Relaxed surfaces of SrCaY2Co2Ru2Si4 (P2221)

Miller indices refer to the conventional cell with roughly a = 5.7 Å, b = 14.7 Å, c = 5.7 Å. A slab's termination, or an adsorbate's site, needn't be the most stable one. Unless it was free, the lattice is the bulk crystal's, which may come from another functional.

A (010) slab (2 Ca, 4 Co, 4 Ru, 8 Si, 2 Sr and 4 Y atoms, net moment 2.8 μB), relaxed in r2SCAN:
24
Lattice="5.7135 0 0 0 5.7179 0 0 0 27.3232" pbc="T T F"
Sr 0 4.288 7.725
Ca 2.857 1.429 8.055
Si 0 1.429 9.144
Si 2.857 4.288 9.145
Co 1.426 2.861 10.313
Ru 4.289 2.863 10.304
Ru 1.424 5.714 10.304
Co 4.287 5.716 10.313
Si 2.857 1.429 11.525
Si 0 4.288 11.532
Y 0 1.429 12.488
Y 2.857 4.288 12.486
Y 2.857 1.429 14.837
Y 0 4.288 14.835
Si 0 1.429 15.792
Si 2.857 4.288 15.799
Ru 1.424 0.004 17.019
Co 4.287 0.002 17.01
Co 1.426 2.857 17.01
Ru 4.289 2.855 17.019
Si 2.857 1.429 18.178
Si 0 4.288 18.179
Ca 2.857 4.288 19.268
Sr 0 1.429 19.599

A (111) slab (6 Ca, 12 Co, 12 Ru, 24 Si, 6 Sr and 12 Y atoms, net moment 4.7 μB), relaxed in r2SCAN with the first 32 atoms held:
72
Lattice="8.0832 0 0 4.0386 15.4495 0 0 0 27.5197" pbc="T T F"
Si 5.05 10.818 11.601
Si 9.091 10.857 11.612
Co 1.007 3.497 11.707
Co 5.053 3.495 11.713
Ru 7.065 11.944 11.905
Ru 11.117 11.943 11.907
Si 3.03 4.592 12.007
Si 7.072 4.632 12.018
Y 5.05 14.039 12.474
Y 9.091 14.041 12.474
Sr 7.072 8.903 13.176
Ca 3.03 9.129 13.237
Si 1.011 1.794 13.343
Si 5.053 1.784 13.34
Ru 3.033 2.976 13.668
Ru 7.072 2.978 13.658
Co 5.048 11.426 13.857
Co 9.096 11.425 13.861
Si 7.072 12.598 14.177
Si 11.114 12.608 14.18
Ca 5.053 5.263 14.283
Sr 9.094 5.49 14.344
Y 3.033 0.353 15.046
Y 7.075 0.352 15.045
Si 5.053 9.8 15.512
Si 9.094 9.76 15.502
Co 1.015 2.437 15.614
Co 5.052 2.439 15.608
Ru 3.027 10.887 15.806
Ru 7.079 10.886 15.808
Si 7.075 3.535 15.908
Si 3.033 3.575 15.919
Si 5.052 12.183 7.677
Si 9.084 12.193 7.668
Ru 7.067 13.183 8.131
Ru 11.111 13.17 8.14
Y 5.043 15.099 8.469
Y 9.095 15.101 8.47
Sr 3.009 10.134 9.126
Ca 7.073 10.397 9.242
Si 1.008 2.705 9.501
Si 5.055 2.719 9.493
Ru 3.027 3.839 9.789
Ru 7.079 3.845 9.8
Sr 5.062 6.223 10.025
Co 5.047 12.577 10.005
Co 9.091 12.585 10.002
Ca 9.1 6.065 10.184
Si 7.068 13.766 10.369
Si 11.112 13.762 10.371
Y 3.032 1.386 11.152
Y 7.072 1.384 11.152
Y 5.053 13.016 16.363
Y 9.093 13.018 16.356
Si 5.052 0.649 17.131
Si 1.017 0.652 17.139
Ca 7.067 8.338 17.374
Ru 3.039 1.827 17.55
Sr 3.024 8.174 17.519
Ru 7.072 1.814 17.553
Co 5.052 10.65 17.66
Co 9.093 10.636 17.651
Si 7.078 11.639 18.095
Si 11.109 11.644 18.09
Ca 9.094 3.936 18.282
Sr 5.071 4.175 18.436
Y 7.082 14.726 19.068
Y 11.107 14.721 19.065
Co 1.014 1.17 19.327
Co 5.055 1.175 19.319
Si 3.03 1.946 19.945
Si 7.081 1.937 19.952

A (101) slab (6 Ca, 12 Co, 12 Ru, 24 Si, 6 Sr and 12 Y atoms, net moment 3.9 μB), relaxed in r2SCAN with the first 24 atoms held:
72
Lattice="8.0832 0 0 0 14.9115 0 0 0 25.5124" pbc="T T F"
Y 3.03 1.186 11.745
Y 7.072 1.188 11.745
Co 1.007 3.348 11.742
Co 5.053 3.348 11.748
Si 3.03 4.484 11.745
Si 7.072 4.525 11.745
Sr 7.072 8.95 11.745
Ca 3.03 9.185 11.745
Co 1.013 11.564 11.747
Co 5.048 11.564 11.743
Si 3.03 12.789 11.745
Si 7.072 12.778 11.745
Si 1.011 2.133 13.766
Si 5.053 2.122 13.766
Ru 3.033 3.358 13.771
Ru 7.072 3.358 13.761
Ca 5.053 5.727 13.766
Sr 1.011 5.962 13.766
Si 1.011 10.386 13.766
Si 5.053 10.427 13.766
Ru 3.027 11.553 13.764
Ru 7.079 11.553 13.767
Y 1.011 13.724 13.766
Y 5.053 13.726 13.766
Si 7.079 4.035 7.434
Si 3.022 4.052 7.439
Sr 3.015 9.46 7.399
Y 3.032 1.235 7.581
Y 7.069 1.225 7.585
Ca 7.071 9.644 7.555
Si 3.03 12.879 7.712
Si 7.069 12.875 7.713
Co 1.009 3.12 7.833
Co 5.051 3.127 7.836
Co 1.009 11.8 7.843
Co 5.047 11.793 7.845
Sr 5.044 5.825 9.443
Ca 1.015 5.566 9.495
Ru 3.032 3.265 9.712
Ru 7.07 3.28 9.715
Si 1.01 10.442 9.731
Si 5.046 10.408 9.725
Ru 3.034 11.579 9.748
Y 1.008 13.765 9.737
Y 5.051 13.766 9.734
Si 1.005 2.038 9.801
Si 5.056 2.037 9.802
Ru 7.065 11.581 9.755
Y 7.076 1.126 15.75
Si 3.031 12.87 15.738
Si 7.075 12.873 15.739
Y 3.031 1.126 15.751
Co 1.016 3.295 15.759
Co 5.05 3.293 15.765
Co 1.012 11.642 15.764
Co 5.053 11.649 15.765
Si 3.039 4.445 15.856
Si 7.07 4.406 15.852
Sr 3.041 9 15.946
Ca 7.07 9.263 15.927
Si 1.014 1.937 17.696
Si 5.053 1.942 17.706
Ru 3.036 11.675 17.718
Ru 7.072 11.69 17.729
Ru 3.033 3.104 17.761
Ru 7.076 3.1 17.767
Ca 1.01 5.268 17.939
Si 1.007 10.601 17.885
Si 5.06 10.581 17.879
Y 1.019 13.631 17.915
Y 5.046 13.628 17.914
Sr 5.065 5.456 18.115

A (121) slab (6 Ca, 12 Co, 12 Ru, 24 Si, 6 Sr and 12 Y atoms, net moment 4.3 μB), relaxed in r2SCAN with the first 32 atoms held:
72
Lattice="8.0832 0 0 -0.0061 16.9615 0 0 0 28.5959" pbc="T T F"
Y 3.03 1.524 12.198
Y 7.072 1.526 12.199
Sr 3.027 10.276 12.345
Ca 7.069 10.482 12.457
Ca 1.008 6.479 12.586
Sr 5.05 6.686 12.698
Y 1.005 15.436 12.844
Y 5.047 15.437 12.844
Co 1.007 3.426 13.226
Co 5.053 3.423 13.231
Co 1.003 12.575 13.589
Co 5.052 12.573 13.593
Si 3.03 4.424 13.77
Si 7.072 4.46 13.79
Si 3.027 13.642 14.17
Si 7.069 13.651 14.175
Si 1.011 1.394 14.426
Si 5.053 1.384 14.421
Si 1.008 10.612 14.826
Si 5.05 10.576 14.806
Ru 3.033 2.469 15.015
Ru 7.072 2.473 15.006
Ru 3.034 11.601 15.364
Ru 7.065 11.602 15.361
Y 3.027 16.561 15.752
Y 7.069 16.56 15.751
Sr 7.072 8.35 15.898
Ca 3.03 8.556 16.01
Ca 5.053 4.553 16.139
Sr 1.011 4.76 16.251
Y 1.008 13.511 16.398
Y 5.05 13.51 16.397
Si 1.011 14.855 7.706
Si 5.042 14.851 7.71
Ru 3.026 15.7 8.432
Ru 7.068 15.672 8.443
Sr 7.068 12.578 8.69
Ca 3.027 12.848 8.873
Y 1.002 0.497 9.167
Y 5.063 0.494 9.174
Co 1 14.646 10.102
Co 5.052 14.646 10.107
Si 3.025 15.684 10.739
Si 7.069 15.688 10.747
Si 1.008 3.215 10.913
Si 5.051 3.225 10.909
Si 1.003 12.553 11.238
Si 5.05 12.551 11.243
Ru 3.027 4.268 11.462
Ru 7.074 4.266 11.474
Ru 3.026 13.549 11.808
Ru 7.069 13.552 11.805
Co 1.011 1.478 16.776
Co 5.053 1.474 16.777
Co 1.009 10.9 17.096
Co 5.051 10.897 17.082
Si 3.037 2.439 17.378
Si 7.069 2.439 17.368
Si 3.033 11.8 17.756
Si 7.068 11.806 17.753
Si 1.004 16.317 17.841
Si 5.049 16.31 17.835
Ru 3.038 0.362 18.522
Ru 7.068 0.367 18.523
Y 3.033 14.502 19.438
Y 7.063 14.504 19.436
Ca 1.012 2.131 19.714
Sr 5.054 2.361 19.917
Co 1.006 16.269 20.095
Co 5.047 16.284 20.091
Si 3.02 16.889 20.907
Si 7.075 16.89 20.907

A (021) slab (6 Ca, 12 Co, 12 Ru, 24 Si, 6 Sr and 12 Y atoms, net moment 6.3 μB), relaxed in r2SCAN with the first 34 atoms held:
72
Lattice="5.7135 0 0 0 18.7917 0 0 0 29.3392" pbc="T T F"
Y 2.857 18.721 11.988
Si 0 4.302 12.237
Ru 1.426 16.124 12.172
Co 4.284 16.133 12.167
Ca 2.857 8.894 12.319
Ca 2.857 13.378 12.483
Ru 1.426 6.147 12.629
Co 4.284 6.139 12.635
Si 0 17.969 12.565
Y 2.857 3.551 12.814
Si 0 7.94 13.05
Si 2.857 16.103 13.996
Y 0 1.667 14.258
Sr 0 10.82 14.445
Co 1.429 17.877 14.441
Ru 4.288 17.869 14.448
Si 2.857 6.033 14.512
Si 2.857 0.926 14.827
Co 1.429 7.874 14.898
Ru 4.288 7.882 14.891
Sr 0 14.931 14.895
Y 0 5.292 15.081
Si 2.857 9.648 15.344
Si 0 17.811 16.289
Y 2.857 3.408 16.526
Ru 1.426 0.812 16.71
Co 4.284 0.821 16.704
Si 0 7.782 16.774
Ca 2.857 12.373 16.856
Ca 2.857 16.857 17.02
Si 0 2.657 17.102
Ru 1.426 9.627 17.167
Co 4.284 9.618 17.173
Y 2.857 7.03 17.351
Si 5.676 0.557 7.845
Ca 2.881 4.831 7.754
Y 2.874 0.021 8.231
Ru 1.393 2.381 8.235
Co 4.39 2.401 8.315
Si 0.057 4.246 8.524
Si 2.772 12.816 9.439
Y 5.697 16.822 9.652
Sr 0.012 7.214 9.902
Si 2.874 2.487 10.048
Sr 5.667 11.608 9.953
Co 1.452 14.468 10.047
Ru 4.258 14.453 9.961
Ru 4.31 4.381 10.341
Si 2.852 16.276 10.29
Co 1.448 4.368 10.369
Y 0.029 1.763 10.611
Si 2.861 6.152 10.792
Si 5.692 14.296 11.771
Si 5.692 11.455 17.569
Si 2.861 0.807 18.547
Y 0.029 5.196 18.728
Co 1.448 2.591 18.97
Ru 4.31 2.578 18.999
Si 2.852 9.475 19.049
Si 2.874 4.473 19.291
Co 1.452 11.283 19.292
Ru 4.258 11.298 19.378
Sr 5.667 14.143 19.386
Sr 0.012 18.537 19.437
Y 5.697 8.929 19.687
Si 2.772 12.935 19.9
Si 0.057 2.713 20.816
Co 4.39 4.559 21.024
Ru 1.393 4.579 21.104
Y 2.874 6.938 21.108
Si 5.676 6.402 21.494
Ca 2.881 2.128 21.586
